Relaxed structures from a DFT study of Sn on Si's site at the perfect screw dislocation in Si (Fd-3m)

They can include metastable forms and reference structures, such as a clean host or a free molecule. Learned potentials proposed many of the starting structures, and made any amorphous part.

The defect in the dipole's cell (Si575Sn), relaxed in r2SCAN:
576
Lattice="20.3435 -18.8596 1.9249 19.8426 18.8596 -1.9245 0 0 15.3992" pbc="T T T"
Si 28.887 9.814 -0.956
Si 13.287 8.966 -0.688
Si 26.654 9.072 -0.733
Si 13.28 6.611 -0.624
Si 15.506 9.772 -0.551
Si 24.412 13.006 -0.574
Si 17.763 5.877 -0.459
Si 24.438 5.926 -0.531
Si 19.973 9.039 -0.492
Si 22.194 9.843 -0.534
Si 15.505 12.129 -0.518
Si 22.189 12.201 -0.483
Si 19.981 6.683 -0.449
Si 17.723 12.931 -0.443
Si 17.791 3.523 -0.319
Si 17.702 15.286 -0.312
Si 19.913 16.1 -0.29
Si 13.569 -0.451 0.049
Si 15.733 0.368 -0.027
Si 39.062 0.38 0.01
Si 19.852 18.451 -0.044
Si 5.597 0.439 0.081
Si 28.789 0.539 0.287
Si 24.66 -3.482 0.397
Si 13.502 -2.81 0.36
Si 5.487 2.784 0.359
Si 34.522 3.467 0.39
Si 26.878 -2.681 0.54
Si 32.304 2.646 0.512
Si 11.318 -3.702 0.643
Si 7.718 3.509 0.608
Si 11.305 -6.021 0.718
Si 7.713 5.884 0.704
Si 29.147 -6.669 0.84
Si 30.014 6.669 0.846
Si 30.018 9.028 0.92
Si 9.053 -6.687 1.043
Si 9.931 9.018 0.972
Si 9.927 6.654 1.051
Si 31.362 -5.9 1.186
Si 27.75 3.685 1.246
Si 27.762 6.004 1.171
Si 12.165 9.762 1.192
Si 25.544 9.847 1.24
Si 31.354 -3.525 1.282
Si 14.409 5.847 1.347
Si 25.545 12.21 1.301
Si 6.763 -2.666 1.379
Si 12.203 2.679 1.35
Si 16.632 6.646 1.44
Si 23.323 6.706 1.405
Si 16.627 9.002 1.391
Si 23.317 9.063 1.373
Si 18.847 9.805 1.433
Si 14.382 12.913 1.394
Si 4.545 -3.491 1.501
Si 33.585 -2.803 1.531
Si 25.565 2.795 1.53
Si 14.424 3.489 1.493
Si 21.104 5.903 1.483
Si 18.839 12.16 1.477
Si 21.056 12.965 1.466
Si 10.285 -0.549 1.602
Si 18.915 2.736 1.639
Si 21.127 3.547 1.616
Si 21.029 15.318 1.606
Si 33.474 -0.459 1.809
Si 25.5 0.437 1.84
Si 23.335 -0.38 1.918
Si 2.203 0.399 1.913
Si 12.403 0.355 1.883
Si 18.988 0.386 1.904
Si 35.699 0.357 1.909
Si 16.78 -0.427 1.955
Si 6.676 -0.341 2.028
Si 19.157 -16.129 2.181
Si 21.379 -15.336 2.219
Si 21.278 -3.539 2.21
Si 16.829 -2.779 2.187
Si 14.617 -3.586 2.291
Si 23.49 -2.721 2.256
Si 35.655 2.701 2.265
Si 4.363 3.571 2.286
Si 21.36 -12.99 2.352
Si 16.88 -12.223 2.376
Si 23.569 -12.15 2.406
Si 16.83 -9.862 2.448
Si 19.072 -6.666 2.363
Si 14.628 -5.941 2.421
Si 21.308 -5.895 2.352
Si 14.656 -13.028 2.464
Si 23.613 -9.788 2.466
Si 19.009 -9.001 2.52
Si 25.799 -6.622 2.518
Si 10.153 -2.773 2.511
Si 12.409 -9.09 2.622
Si 25.821 -8.98 2.596
Si 12.414 -6.741 2.63
Si 28.045 -3.491 2.585
Si 31.151 3.479 2.557
Si 28.035 -5.859 2.705
Si 8.813 2.868 2.655
Si 31.149 5.845 2.696
Si 28.804 0.561 2.808
Si 8.71 0.562 2.931
Si 28.889 9.828 2.9
Si 7.933 -5.869 3.035
Si 11.06 5.851 3.044
Si 32.511 -6.747 3.109
Si 28.904 2.866 3.085
Si 26.66 9.072 3.145
Si 7.946 -3.5 3.154
Si 30.252 -2.769 3.229
Si 11.061 3.484 3.183
Si 13.284 6.637 3.231
Si 26.66 6.715 3.158
Si 13.28 8.999 3.168
Si 24.438 5.932 3.329
Si 15.506 9.781 3.3
Si 22.191 9.836 3.313
Si 15.499 12.137 3.331
Si 24.41 12.993 3.265
Si 34.713 -3.591 3.449
Si 17.757 5.869 3.388
Si 19.976 6.676 3.397
Si 19.971 9.032 3.355
Si 22.187 12.192 3.363
Si 17.717 12.94 3.408
Si 3.397 -2.727 3.486
Si 15.563 2.701 3.475
Si 17.78 3.513 3.525
Si 24.455 3.578 3.455
Si 17.694 15.296 3.541
Si 36.926 -2.786 3.552
Si 22.245 2.769 3.563
Si 19.906 16.106 3.564
Si 26.769 -0.34 3.712
Si 3.245 -0.39 3.826
Si 36.875 -0.433 3.783
Si 15.604 0.36 3.83
Si 22.291 0.419 3.832
Si 39.082 0.382 3.834
Si 19.832 18.456 3.83
Si 13.379 -0.457 3.931
Si 20.101 -0.399 3.859
Si 5.407 0.434 3.9
Si 32.499 0.356 3.857
Si 22.503 -16.117 4.113
Si 18.031 -15.349 4.139
Si 17.943 -3.546 4.137
Si 20.162 -2.75 4.106
Si 30.381 -0.547 4.138
Si 24.638 -3.485 4.243
Si 13.488 -2.801 4.209
Si 5.475 2.793 4.211
Si 18.005 -12.992 4.279
Si 24.689 -12.933 4.336
Si 20.224 -12.182 4.266
Si 20.218 -9.821 4.345
Si 15.749 -6.722 4.336
Si 22.441 -6.655 4.302
Si 17.961 -5.893 4.273
Si 34.518 3.487 4.251
Si 13.535 -12.243 4.436
Si 15.724 -9.082 4.382
Si 22.445 -9.013 4.351
Si 24.664 -5.848 4.396
Si 26.857 -2.665 4.362
Si 32.297 2.68 4.39
Si 26.913 -12.151 4.508
Si 13.515 -9.889 4.512
Si 26.933 -9.795 4.532
Si 11.256 -3.526 4.458
Si 7.659 3.684 4.496
Si 11.263 -5.9 4.555
Si 7.672 6.003 4.571
Si 29.153 -6.683 4.696
Si 30.016 6.65 4.688
Si 29.156 -9.042 4.774
Si 9.939 9.026 4.828
Si 30.007 9.014 4.768
Si 9.048 -6.669 4.902
Si 9.925 6.667 4.897
Si 31.404 -6.02 5.021
Si 27.801 5.883 5.035
Si 31.414 -3.701 5.096
Si 27.81 3.509 5.132
Si 12.166 9.778 5.072
Si 25.527 9.87 5.088
Si 6.773 -2.698 5.198
Si 12.214 2.65 5.228
Si 14.409 5.835 5.194
Si 16.629 9 5.238
Si 23.31 9.065 5.224
Si 25.53 12.223 5.155
Si 4.554 -3.511 5.338
Si 14.432 3.473 5.346
Si 21.096 5.907 5.332
Si 16.632 6.641 5.29
Si 23.314 6.709 5.257
Si 18.851 9.805 5.28
Si 18.844 12.162 5.321
Si 14.385 12.914 5.254
Si 21.064 12.969 5.312
Si 33.599 -2.812 5.379
Si 25.578 2.786 5.381
Si 21.04 15.325 5.45
Si 8.691 0.531 5.452
Si 18.906 2.739 5.485
Si 21.117 3.553 5.463
Si 33.664 -0.453 5.69
Si 6.573 -0.374 5.732
Si 18.967 0.388 5.731
Si 25.689 0.442 5.658
Si 16.774 -0.422 5.762
Si 23.463 -0.373 5.76
Si 2.197 0.411 5.806
Si 35.829 0.361 5.767
Si 12.3 0.326 5.877
Si 19.166 -16.127 6.025
Si 21.379 -15.319 6.048
Si 16.817 -2.768 6.034
Si 14.61 -3.589 6.136
Si 21.288 -3.528 6.064
Si 23.505 -2.715 6.115
Si 35.676 2.701 6.106
Si 4.358 3.573 6.141
Si 21.354 -12.961 6.179
Si 16.88 -12.212 6.226
Si 19.09 -6.689 6.194
Si 21.312 -5.884 6.203
Si 14.659 -13.015 6.324
Si 23.573 -12.154 6.257
Si 16.872 -9.854 6.277
Si 23.567 -9.797 6.29
Si 19.096 -9.048 6.253
Si 14.625 -5.944 6.263
Si 25.796 -9.015 6.422
Si 12.402 -6.731 6.433
Si 25.789 -6.652 6.359
Si 28.01 -3.5 6.407
Si 8.824 2.754 6.362
Si 31.122 3.481 6.435
Si 12.39 -9.088 6.451
Si 28.013 -5.867 6.546
Si 10.162 -2.882 6.504
Si 31.132 5.85 6.554
Si 30.36 -0.579 6.658
Si 28.878 9.814 6.744
Si 10.266 -0.577 6.781
Si 7.915 -5.863 6.894
Si 30.258 -2.885 6.935
Si 11.044 5.846 6.887
Si 32.506 -6.726 7.008
Si 7.915 -3.498 7.033
Si 11.031 3.479 7.006
Si 26.65 6.724 6.959
Si 13.292 8.966 7.011
Si 26.648 9.072 6.967
Si 28.915 2.756 7.078
Si 13.281 6.611 7.075
Si 15.51 9.772 7.148
Si 24.412 13.007 7.126
Si 17.763 5.878 7.24
Si 24.436 5.925 7.169
Si 19.973 9.04 7.208
Si 22.194 9.844 7.166
Si 15.506 12.13 7.181
Si 22.188 12.202 7.217
Si 34.71 -3.592 7.304
Si 3.417 -2.727 7.322
Si 15.578 2.715 7.334
Si 24.449 3.571 7.299
Si 19.982 6.684 7.251
Si 17.724 12.932 7.256
Si 36.92 -2.784 7.413
Si 22.237 2.767 7.403
Si 17.791 3.525 7.38
Si 17.702 15.286 7.386
Si 19.913 16.101 7.408
Si 32.394 0.322 7.561
Si 22.287 0.414 7.634
Si 3.376 -0.385 7.675
Si 13.568 -0.448 7.749
Si 20.08 -0.4 7.684
Si 26.665 -0.371 7.706
Si 36.873 -0.435 7.682
Si 15.729 0.377 7.672
Si 39.063 0.384 7.708
Si 19.852 18.452 7.653
Si 5.598 0.44 7.779
Si 22.49 -16.094 7.962
Si 18.042 -15.34 7.983
Si 17.939 -3.558 7.973
Si 20.152 -2.75 7.95
Si 28.784 0.532 7.986
Si 18.013 -12.985 8.123
Si 20.232 -12.18 8.112
Si 22.438 -6.662 8.149
Si 17.962 -5.915 8.106
Si 24.645 -3.504 8.096
Si 13.499 -2.807 8.06
Si 5.489 2.785 8.057
Si 34.525 3.469 8.088
Si 24.69 -12.93 8.195
Si 20.224 -9.824 8.156
Si 15.744 -9.081 8.215
Si 22.445 -9.019 8.2
Si 15.743 -6.723 8.183
Si 24.661 -5.862 8.242
Si 26.866 -2.695 8.239
Si 32.306 2.647 8.21
Si 13.522 -12.231 8.288
Si 13.516 -9.866 8.348
Si 11.315 -3.7 8.344
Si 7.72 3.509 8.307
Si 26.906 -12.129 8.405
Si 26.911 -9.778 8.397
Si 11.301 -6.019 8.418
Si 7.713 5.883 8.402
Si 29.147 -6.67 8.539
Si 30.012 6.668 8.545
Si 29.148 -9.034 8.618
Si 30.009 9.028 8.617
Si 9.05 -6.686 8.743
Si 9.928 6.654 8.75
Si 9.937 9.017 8.666
Si 31.361 -5.901 8.886
Si 27.749 3.684 8.945
Si 27.761 6.002 8.871
Si 12.17 9.761 8.89
Si 25.543 9.848 8.941
Si 31.353 -3.526 8.981
Si 14.41 5.848 9.048
Si 25.544 12.212 9.002
Si 6.763 -2.665 9.078
Si 12.204 2.681 9.051
Si 16.633 6.646 9.14
Si 23.323 6.707 9.106
Si 16.628 9.002 9.091
Si 23.316 9.064 9.074
Si 18.848 9.806 9.133
Si 14.382 12.911 9.093
Si 4.545 -3.49 9.2
Si 33.584 -2.804 9.231
Si 25.565 2.794 9.229
Si 14.423 3.491 9.195
Si 21.104 5.904 9.183
Si 18.839 12.161 9.176
Si 21.057 12.966 9.165
Si 10.284 -0.548 9.303
Si 18.915 2.738 9.339
Si 21.127 3.548 9.316
Si 21.029 15.32 9.305
Si 33.474 -0.459 9.508
Si 25.499 0.435 9.539
Si 23.334 -0.381 9.617
Si 2.203 0.401 9.6
Si 12.403 0.357 9.584
Si 18.987 0.388 9.604
Si 35.699 0.357 9.609
Si 16.777 -0.419 9.651
Si 6.676 -0.34 9.727
Si 19.159 -16.124 9.879
Si 21.37 -15.309 9.901
Si 21.277 -3.538 9.908
Si 16.824 -2.769 9.879
Si 21.348 -12.953 10.033
Si 19.085 -6.696 10.036
Si 21.305 -5.892 10.048
Si 14.615 -3.585 9.988
Si 23.488 -2.723 9.955
Si 35.655 2.701 9.963
Si 4.363 3.573 9.983
Si 16.879 -12.22 10.07
Si 23.566 -12.147 10.109
Si 16.869 -9.862 10.12
Si 23.568 -9.789 10.143
Si 19.093 -9.055 10.061
Si 14.625 -5.94 10.117
Si 14.656 -13.027 10.162
Si 25.793 -6.627 10.214
Si 10.152 -2.772 10.211
Si 12.397 -9.09 10.315
Si 25.79 -8.982 10.278
Si 12.411 -6.741 10.328
Si 28.04 -3.495 10.284
Si 31.152 3.479 10.255
Si 28.03 -5.862 10.403
Si 8.813 2.869 10.355
Si 31.149 5.844 10.394
Si 28.802 0.56 10.507
Si 8.71 0.563 10.631
Si 28.889 9.828 10.6
Si 7.932 -5.867 10.735
Si 11.06 5.851 10.743
Si 32.511 -6.748 10.808
Si 28.905 2.865 10.784
Si 26.66 9.072 10.845
Si 7.945 -3.498 10.854
Si 30.248 -2.772 10.927
Si 11.061 3.485 10.883
Si 13.284 6.638 10.932
Si 26.661 6.715 10.857
Si 13.28 8.999 10.867
Si 24.438 5.932 11.028
Si 15.507 9.781 11
Si 22.191 9.837 11.014
Si 15.499 12.137 11.031
Si 24.409 12.996 10.965
Si 34.713 -3.593 11.148
Si 17.757 5.87 11.088
Si 19.977 6.677 11.097
Si 19.971 9.033 11.056
Si 22.187 12.194 11.064
Si 17.718 12.939 11.108
Si 3.396 -2.722 11.183
Si 15.563 2.701 11.175
Si 17.78 3.514 11.226
Si 24.455 3.578 11.154
Si 17.694 15.295 11.241
Si 36.925 -2.789 11.251
Si 22.245 2.769 11.262
Si 19.905 16.105 11.264
Si 26.768 -0.34 11.411
Si 3.243 -0.383 11.521
Si 36.874 -0.437 11.481
Si 15.604 0.36 11.53
Si 22.291 0.419 11.53
Si 39.081 0.378 11.532
Si 19.832 18.455 11.529
Si 13.379 -0.457 11.631
Si 20.102 -0.399 11.558
Si 5.407 0.435 11.599
Si 32.498 0.354 11.556
Si 22.503 -16.114 11.789
Si 18.031 -15.349 11.837
Si 17.943 -3.547 11.815
Si 20.162 -2.75 11.803
Si 30.379 -0.549 11.836
Si 17.959 -5.893 11.939
Si 24.637 -3.485 11.942
Si 13.488 -2.801 11.908
Si 5.474 2.794 11.909
Si 18.005 -12.992 11.973
Si 24.689 -12.931 12.036
Si 20.224 -12.183 11.967
Si 20.218 -9.821 11.97
Si 15.725 -9.083 12.048
Si 15.749 -6.723 12.028
Si 22.44 -6.655 11.996
Si 34.518 3.484 11.95
Si 13.535 -12.245 12.133
Si 22.443 -9.013 12.052
Si 24.664 -5.848 12.094
Si 26.857 -2.665 12.061
Si 32.296 2.679 12.089
Si 26.914 -12.15 12.205
Si 13.515 -9.891 12.19
Si 26.935 -9.794 12.207
Si 11.257 -3.525 12.158
Si 7.658 3.686 12.194
Si 11.263 -5.9 12.254
Si 7.672 6.005 12.269
Si 29.151 -6.684 12.392
Si 30.018 6.651 12.387
Si 29.157 -9.042 12.46
Si 9.936 9.027 12.522
Si 30.015 9.014 12.464
Si 9.048 -6.668 12.601
Si 9.924 6.669 12.596
Si 31.403 -6.022 12.719
Si 27.803 5.884 12.734
Si 31.411 -3.705 12.793
Si 27.811 3.51 12.83
Si 12.163 9.778 12.77
Si 25.529 9.871 12.788
Si 6.772 -2.697 12.899
Si 12.213 2.65 12.928
Si 14.409 5.834 12.894
Si 16.628 9 12.939
Si 23.312 9.065 12.924
Si 25.53 12.224 12.854
Si 4.552 -3.507 13.038
Si 14.432 3.472 13.047
Si 21.096 5.906 13.032
Si 16.632 6.641 12.99
Si 23.314 6.709 12.957
Si 18.85 9.804 12.981
Si 18.843 12.161 13.022
Si 14.384 12.912 12.954
Si 21.063 12.969 13.013
Si 33.595 -2.819 13.078
Si 25.58 2.788 13.08
Si 8.69 0.532 13.152
Si 18.906 2.737 13.184
Si 21.117 3.552 13.163
Si 21.04 15.326 13.15
Si 33.658 -0.463 13.389
Si 6.572 -0.373 13.432
Si 18.967 0.386 13.43
Si 25.69 0.444 13.357
Si 16.777 -0.431 13.459
Si 23.464 -0.37 13.458
Si 35.822 0.345 13.466
Si 2.198 0.408 13.506
Si 12.3 0.325 13.577
Si 19.164 -16.133 13.722
Si 21.387 -15.347 13.73
Si 16.822 -2.78 13.726
Si 19.015 -8.99 13.794
Si 14.613 -3.592 13.834
Si 21.29 -3.528 13.763
Si 23.508 -2.711 13.814
Si 35.661 2.68 13.806
Si 4.359 3.571 13.84
Si 21.368 -13.001 13.857
Si 16.884 -12.214 13.922
Si 19.077 -6.653 13.867
Si 21.315 -5.885 13.899
Si 14.661 -13.017 14.023
Si 23.575 -12.156 13.96
Si 16.839 -9.853 13.952
Si 23.608 -9.796 13.97
Si 14.627 -5.947 13.959
Si 12.401 -9.09 14.143
Si 25.825 -9.014 14.105
Si 12.405 -6.732 14.131
Si 25.792 -6.649 14.057
Si 28.011 -3.497 14.106
Si 8.822 2.755 14.061
Si 31.125 3.483 14.134
Si 28.016 -5.864 14.244
Si 10.163 -2.882 14.204
Si 31.136 5.852 14.253
Si 30.36 -0.578 14.357
Si 10.266 -0.577 14.481
Si 7.916 -5.863 14.594
Si 30.259 -2.884 14.633
Si 11.043 5.847 14.586
Si 32.505 -6.727 14.707
Si 7.916 -3.498 14.733
Si 11.029 3.479 14.705
Si 26.652 6.724 14.659
Si 28.918 2.76 14.777
Si 34.709 -3.594 15.004
Si 3.416 -2.725 15.025
Si 15.58 2.709 15.033
Si 24.45 3.571 14.998
Si 36.919 -2.787 15.113
Si 22.238 2.767 15.103
Si 32.394 0.321 15.261
Si 22.288 0.414 15.334
Si 3.374 -0.383 15.38
Si 20.081 -0.403 15.384
Si 26.671 -0.361 15.405
Si 36.872 -0.438 15.382
Si 22.491 -16.099 15.662
Si 18.022 -15.37 15.683
Si 17.941 -3.562 15.674
Si 20.154 -2.753 15.65
Si 17.989 -13.026 15.822
Si 20.233 -12.356 15.806
Si 17.96 -5.919 15.807
Si 24.694 -12.932 15.895
Sn 20.227 -9.822 15.856
Si 15.748 -9.078 15.914
Si 22.613 -8.959 15.906
Si 15.741 -6.721 15.883
Si 22.469 -6.624 15.85
Si 24.684 -5.833 15.943
Si 13.525 -12.23 15.987
Si 13.521 -9.865 16.047
Si 26.909 -12.128 16.105
Si 26.917 -9.777 16.096
Si 29.151 -9.033 16.317
